Relaxed structures from a DFT study of Si on Al's site at the I2 stacking fault on (0001) in AlN (P63mc)

They can include metastable forms and reference structures, such as a clean host or a free molecule. Learned potentials proposed many of the starting structures, and made any amorphous part.

A guest at one site (Al119N120Si, charge +1), relaxed in r2SCAN:
240
Lattice="9.3213 -5.3817 0 0 10.7633 0 -1.5536 -0.8969 24.9637" pbc="T T T"
N 3.107 0.012 1.842
N 1.563 2.685 1.842
N 4.65 2.685 1.842
N 4.66 -2.688 1.857
N 7.77 -2.692 1.857
N -0.001 0 1.858
N 6.215 0 1.858
N 7.765 2.69 1.857
N 0.002 5.38 1.857
N 3.107 5.382 1.858
N 6.212 5.38 1.857
N 1.553 8.075 1.857
Al 6.214 -3.588 2.464
Al 1.553 -0.895 2.461
Al 4.661 -0.895 2.461
Al 7.769 -0.898 2.464
Al 0.001 1.793 2.461
Al 3.107 1.794 2.474
Al 6.213 1.793 2.461
Al 1.555 4.484 2.461
Al 4.659 4.484 2.461
Al 7.766 4.484 2.464
Al 0 7.176 2.464
Al 3.107 7.177 2.464
N 6.214 -3.588 4.353
N 1.556 -0.895 4.351
N 4.658 -0.895 4.351
N 7.767 -0.897 4.353
N 0.002 1.795 4.351
N 3.107 1.794 4.356
N 6.211 1.795 4.351
N 1.553 4.482 4.351
N 4.66 4.482 4.351
N 7.768 4.485 4.353
N 0 7.176 4.353
N 3.107 7.175 4.353
Al 4.66 -2.69 4.956
Al 7.768 -2.691 4.956
Al 0 0.001 4.956
Al 3.107 -0.001 4.961
Al 6.213 0.001 4.956
Al 1.552 2.691 4.961
Al 4.661 2.691 4.961
Al 7.767 2.691 4.956
Al 0 5.381 4.956
Al 3.107 5.381 4.956
Al 6.214 5.381 4.956
Al 1.553 8.073 4.956
N 4.66 -2.69 6.849
N 7.768 -2.691 6.849
N 0 0 6.848
N 6.213 0 6.848
N 7.767 2.691 6.849
N 0 5.382 6.849
N 3.107 5.382 6.848
N 6.213 5.382 6.849
N 1.553 8.073 6.849
N 3.107 0 6.851
N 1.553 2.691 6.851
N 4.66 2.691 6.851
Al 6.214 -3.588 7.449
Al 7.767 -0.897 7.449
Al 7.767 4.485 7.449
Al -0.001 7.176 7.449
Al 3.107 7.176 7.449
Al 1.553 -0.897 7.45
Al 4.661 -0.897 7.45
Al -0.001 1.794 7.45
Al 3.107 1.794 7.452
Al 6.214 1.794 7.45
Al 1.553 4.485 7.45
Al 4.66 4.485 7.45
N 6.214 -3.588 9.344
N 1.553 -0.897 9.345
N 4.66 -0.897 9.345
N 7.767 -0.897 9.344
N -0.001 1.794 9.345
N 3.107 1.794 9.346
N 6.214 1.794 9.345
N 1.553 4.485 9.345
N 4.66 4.485 9.345
N 7.767 4.485 9.344
N -0.001 7.176 9.344
N 3.107 7.176 9.344
Al 4.66 -2.691 9.941
Al 7.767 -2.69 9.941
Al -0.001 0 9.941
Al 3.106 0 9.941
Al 6.214 0 9.941
Al 1.553 2.691 9.941
Al 4.66 2.691 9.941
Al 7.767 2.691 9.941
Al -0.001 5.382 9.941
Al 3.106 5.382 9.941
Al 6.214 5.382 9.941
Al 1.553 8.073 9.941
N 4.66 -2.691 11.852
N 7.767 -2.69 11.852
N -0.001 0 11.852
N 3.106 0 11.852
N 6.214 0 11.852
N 1.553 2.691 11.852
N 4.66 2.691 11.852
N 7.767 2.691 11.852
N -0.001 5.382 11.852
N 3.106 5.382 11.852
N 6.213 5.382 11.852
N 1.553 8.073 11.852
Al 7.767 -4.485 12.455
Al 3.107 -1.794 12.455
Al 6.214 -1.794 12.456
Al 1.553 0.897 12.455
Al 4.66 0.897 12.455
Al 7.767 0.897 12.456
Al -0.001 3.589 12.455
Al 3.106 3.589 12.455
Al 6.214 3.588 12.456
Al 1.553 6.279 12.456
Al 4.66 6.279 12.456
Al -0.001 8.97 12.455
N 7.766 -4.485 14.368
N 3.107 -1.794 14.368
N 6.214 -1.794 14.37
N 1.553 0.897 14.37
N 4.661 0.897 14.368
N 7.767 0.897 14.369
N -0.001 3.589 14.368
N 3.106 3.589 14.368
N 6.213 3.588 14.37
N 1.553 6.279 14.37
N 4.66 6.279 14.369
N -0.001 8.969 14.368
Al 6.213 -3.588 14.968
Al 1.553 -0.898 14.964
Al 4.66 -0.897 14.968
Al 7.767 -0.896 14.968
Al -0.002 1.795 14.964
Al 3.108 1.795 14.964
Al 6.214 1.794 14.968
Al 1.553 4.485 14.968
Al 4.66 4.485 14.968
Al 7.767 4.485 14.968
Al -0.001 7.176 14.968
Al 3.107 7.176 14.968
N 6.214 -3.589 16.872
N 1.553 -0.899 16.867
N 4.659 -0.896 16.873
N 7.768 -0.897 16.872
N -0.002 1.795 16.867
N 3.108 1.795 16.867
N 6.213 1.793 16.872
N 1.553 4.484 16.873
N 4.659 4.485 16.872
N 7.768 4.486 16.873
N -0.001 7.177 16.872
N 3.107 7.177 16.872
Al 1.553 0.897 17.433
Al 7.768 -4.484 17.453
Al 3.106 -1.793 17.454
Al 6.214 -1.794 17.452
Al 4.659 0.898 17.454
Al 7.767 0.897 17.455
Al -0.001 3.587 17.453
Al 3.107 3.587 17.454
Al 6.213 3.588 17.452
Al 1.553 6.279 17.452
Al 4.66 6.279 17.455
Al 0 8.97 17.453
N 1.553 0.897 19.336
N 7.775 -4.482 19.365
N 3.1 -1.788 19.365
N 6.213 -1.794 19.355
N 4.652 0.9 19.365
N 7.767 0.897 19.36
N 0.001 3.58 19.365
N 3.105 3.58 19.365
N 6.214 3.588 19.355
N 1.553 6.279 19.355
N 4.66 6.279 19.36
N 0.006 8.975 19.365
Al 6.215 -3.587 19.94
Al 1.553 -0.881 19.921
Al 4.663 -0.898 19.94
Al 7.767 -0.899 19.94
Al 0.013 1.786 19.921
Al 3.093 1.786 19.921
Al 6.212 1.795 19.94
Al 1.553 4.488 19.94
Al 4.66 4.483 19.94
Al 7.764 4.483 19.94
Al 0.001 7.177 19.94
Al 3.105 7.177 19.94
N 6.232 -3.592 21.841
N 4.664 -0.899 21.839
N 7.78 -0.911 21.841
N 6.195 1.79 21.841
N 1.553 4.489 21.839
N 4.647 4.471 21.841
N 7.764 4.483 21.839
N 0.005 7.194 21.841
N 3.101 7.194 21.841
N 1.553 -0.786 21.871
N 0.096 1.739 21.871
N 3.011 1.738 21.871
Al 7.766 -4.503 22.443
Al 3.123 -1.785 22.443
Al 6.221 -1.798 22.439
Si 1.553 0.897 22.444
Al 4.661 0.878 22.443
Al 7.767 0.897 22.433
Al 0.015 3.598 22.443
Al 3.091 3.598 22.443
Al 6.207 3.584 22.439
Al 1.553 6.286 22.439
Al 4.66 6.279 22.433
Al -0.017 8.978 22.443
N 1.553 0.897 24.22
N 7.771 -4.486 24.326
N 3.106 -1.79 24.326
N 6.215 -1.794 24.329
N 4.656 0.895 24.326
N 7.767 0.897 24.325
N 0.003 3.585 24.326
N 3.104 3.585 24.326
N 6.213 3.587 24.329
N 1.553 6.28 24.329
N 4.66 6.279 24.325
N 0 8.974 24.326
Al 6.212 -3.588 24.932
Al 1.553 -0.913 24.924
Al 4.665 -0.899 24.937
Al 7.766 -0.895 24.932
Al -0.014 1.802 24.924
Al 3.121 1.802 24.924
Al 6.216 1.794 24.932
Al 1.553 4.49 24.937
Al 4.662 4.487 24.932
Al 7.763 4.482 24.937
Al -0.001 7.174 24.932
Al 3.108 7.174 24.932

A guest at one site (Al119N120Si, charge +1), relaxed in r2SCAN:
240
Lattice="9.3213 -5.3817 0 0 10.7633 0 -1.5536 -0.8969 24.9637" pbc="T T T"
N 0 0 1.748
N 4.66 -2.69 1.857
N 7.769 -2.695 1.854
N 3.103 0.002 1.854
N 6.214 0 1.852
N 1.553 2.687 1.854
N 4.662 2.691 1.857
N 7.771 2.694 1.854
N 0 5.381 1.857
N 3.107 5.382 1.852
N 6.218 5.383 1.854
N 1.551 8.075 1.854
Al 6.21 -3.585 2.464
Al 1.568 -0.905 2.452
Al 4.663 -0.897 2.46
Al 7.767 -0.895 2.46
Al 0 1.81 2.452
Al 3.112 1.796 2.464
Al 6.213 1.792 2.46
Al 1.555 4.487 2.46
Al 4.659 4.485 2.46
Al 7.754 4.477 2.452
Al 0 7.171 2.464
Al 3.109 7.174 2.46
N 6.214 -3.587 4.35
N 1.544 -0.891 4.333
N 4.658 -0.896 4.348
N 7.768 -0.899 4.348
N 0 1.782 4.333
N 3.108 1.794 4.35
N 6.217 1.795 4.348
N 1.554 4.482 4.348
N 4.663 4.486 4.348
N 7.778 4.491 4.333
N 0 7.175 4.35
N 3.105 7.177 4.348
Al 4.659 -2.69 4.956
Al 7.767 -2.692 4.953
Al 0 0 4.965
Al 3.106 0.001 4.953
Al 6.214 0 4.955
Al 1.554 2.689 4.953
Al 4.662 2.692 4.956
Al 7.77 2.691 4.953
Al 0 5.38 4.956
Al 3.107 5.382 4.955
Al 6.216 5.383 4.953
Al 1.552 8.073 4.953
N 4.661 -2.691 6.845
N 7.77 -2.692 6.842
N 0 0 6.848
N 3.105 -0.001 6.842
N 6.214 0 6.845
N 1.551 2.689 6.842
N 4.66 2.691 6.845
N 7.768 2.694 6.842
N 0 5.382 6.845
N 3.107 5.382 6.845
N 6.217 5.38 6.842
N 1.554 8.076 6.842
Al 6.215 -3.588 7.448
Al 4.66 -0.897 7.448
Al 7.768 -0.897 7.448
Al 3.106 1.794 7.448
Al 6.215 1.794 7.448
Al 1.553 4.484 7.448
Al 4.661 4.485 7.448
Al 0 7.177 7.448
Al 3.107 7.176 7.448
Al 1.554 -0.897 7.453
Al 0 1.795 7.453
Al 7.767 4.485 7.453
N 6.215 -3.588 9.34
N 1.553 -0.897 9.343
N 4.66 -0.896 9.341
N 7.768 -0.897 9.341
N 0 1.794 9.343
N 3.107 1.794 9.34
N 6.215 1.794 9.341
N 1.554 4.484 9.341
N 4.661 4.485 9.341
N 7.768 4.485 9.343
N 0 7.176 9.34
N 3.107 7.176 9.341
Al 4.661 -2.691 9.941
Al 7.767 -2.691 9.943
Al 0 0 9.944
Al 3.108 0 9.943
Al 6.214 0 9.941
Al 1.554 2.691 9.943
Al 4.661 2.691 9.941
Al 7.768 2.691 9.943
Al 0 5.382 9.941
Al 3.107 5.382 9.941
Al 6.214 5.382 9.943
Al 1.554 8.072 9.943
N 4.661 -2.691 11.849
N 7.768 -2.691 11.85
N 3.107 0 11.85
N 6.214 0 11.849
N 1.554 2.691 11.85
N 4.661 2.691 11.849
N 7.768 2.691 11.85
N 0 5.382 11.849
N 3.107 5.382 11.849
N 6.214 5.382 11.85
N 1.554 8.072 11.85
N 0 0 11.851
Al 7.768 -4.484 12.458
Al 3.107 -1.794 12.457
Al 6.214 -1.794 12.457
Al 1.554 0.897 12.458
Al 4.661 0.897 12.457
Al 7.768 0.897 12.457
Al 0 3.588 12.457
Al 3.107 3.588 12.457
Al 6.214 3.588 12.457
Al 1.554 6.278 12.457
Al 4.66 6.279 12.457
Al 0 8.969 12.458
N 7.768 -4.484 14.368
N 3.107 -1.794 14.368
N 6.214 -1.793 14.367
N 1.554 0.897 14.368
N 4.661 0.897 14.367
N 7.768 0.897 14.367
N 0 3.588 14.368
N 3.107 3.588 14.367
N 6.214 3.588 14.368
N 1.554 6.279 14.368
N 4.66 6.279 14.367
N 0 8.969 14.368
Al 6.214 -3.587 14.97
Al 1.554 -0.897 14.97
Al 4.661 -0.897 14.97
Al 7.768 -0.897 14.971
Al 0.001 1.794 14.97
Al 3.107 1.794 14.971
Al 6.214 1.794 14.97
Al 1.554 4.485 14.97
Al 4.66 4.485 14.97
Al 7.768 4.485 14.97
Al 0 7.175 14.97
Al 3.107 7.176 14.971
N 6.214 -3.587 16.87
N 1.554 -0.896 16.87
N 4.661 -0.897 16.871
N 7.768 -0.897 16.872
N 0.001 1.794 16.87
N 3.107 1.794 16.872
N 6.214 1.793 16.87
N 1.554 4.485 16.871
N 4.66 4.485 16.87
N 7.768 4.485 16.871
N 0 7.175 16.87
N 3.107 7.176 16.872
Al 7.768 -4.483 17.453
Al 3.107 -1.793 17.458
Al 6.214 -1.794 17.458
Al 1.554 0.897 17.458
Al 4.661 0.897 17.458
Al 7.768 0.897 17.457
Al 0.001 3.588 17.458
Al 3.107 3.588 17.458
Al 6.213 3.587 17.454
Al 1.553 6.278 17.458
Al 4.661 6.279 17.458
Al 0.002 8.969 17.454
N 7.768 -4.483 19.357
N 3.107 -1.793 19.362
N 6.214 -1.795 19.362
N 1.553 0.897 19.363
N 4.662 0.897 19.362
N 7.768 0.898 19.363
N 0.001 3.587 19.362
N 3.108 3.589 19.362
N 6.213 3.587 19.357
N 1.552 6.279 19.362
N 4.662 6.278 19.363
N 0.002 8.969 19.357
Al 6.215 -3.588 19.944
Al 1.553 -0.897 19.944
Al 4.661 -0.897 19.945
Al 7.768 -0.897 19.943
Al -0.001 1.794 19.944
Al 3.108 1.794 19.943
Al 6.214 1.795 19.944
Al 1.554 4.485 19.945
Al 4.661 4.484 19.944
Al 7.768 4.485 19.924
Al 0 7.176 19.944
Al 3.107 7.176 19.943
N 7.768 -0.897 21.846
N 3.107 1.794 21.846
N 7.768 4.485 21.826
N 3.107 7.176 21.846
N 6.221 -3.593 21.856
N 1.546 -0.899 21.856
N 4.661 -0.897 21.851
N -0.006 1.788 21.856
N 6.216 1.802 21.856
N 1.554 4.485 21.851
N 4.669 4.482 21.856
N -0.002 7.184 21.856
Al 7.768 -4.5 22.412
Al 3.106 -1.795 22.431
Al 6.216 -1.795 22.431
Al 1.557 0.899 22.431
Al 4.661 0.899 22.431
Al 7.768 0.894 22.431
Al -0.001 3.587 22.431
Al 3.109 3.587 22.431
Al 6.228 3.596 22.412
Al 1.554 6.281 22.431
Al 4.658 6.28 22.431
Al -0.013 8.977 22.412
N 3.089 -1.789 24.332
N 6.22 -1.812 24.332
N 1.558 0.899 24.33
N 4.674 0.911 24.332
N 7.768 0.893 24.331
N -0.005 3.57 24.332
N 3.126 3.592 24.332
N 1.541 6.292 24.332
N 4.657 6.281 24.331
N 7.768 -4.595 24.362
N 6.31 3.643 24.362
N -0.096 9.025 24.362
Al 6.198 -3.596 24.934
Al 1.555 -0.878 24.934
Al 4.661 -0.897 24.924
Al 7.768 -0.905 24.93
Al 0.017 1.786 24.934
Al 3.114 1.798 24.93
Al 6.23 1.784 24.934
Al 1.554 4.485 24.924
Al 4.66 4.503 24.934
Si 7.768 4.485 24.935
Al -0.015 7.165 24.934
Al 3.101 7.18 24.93
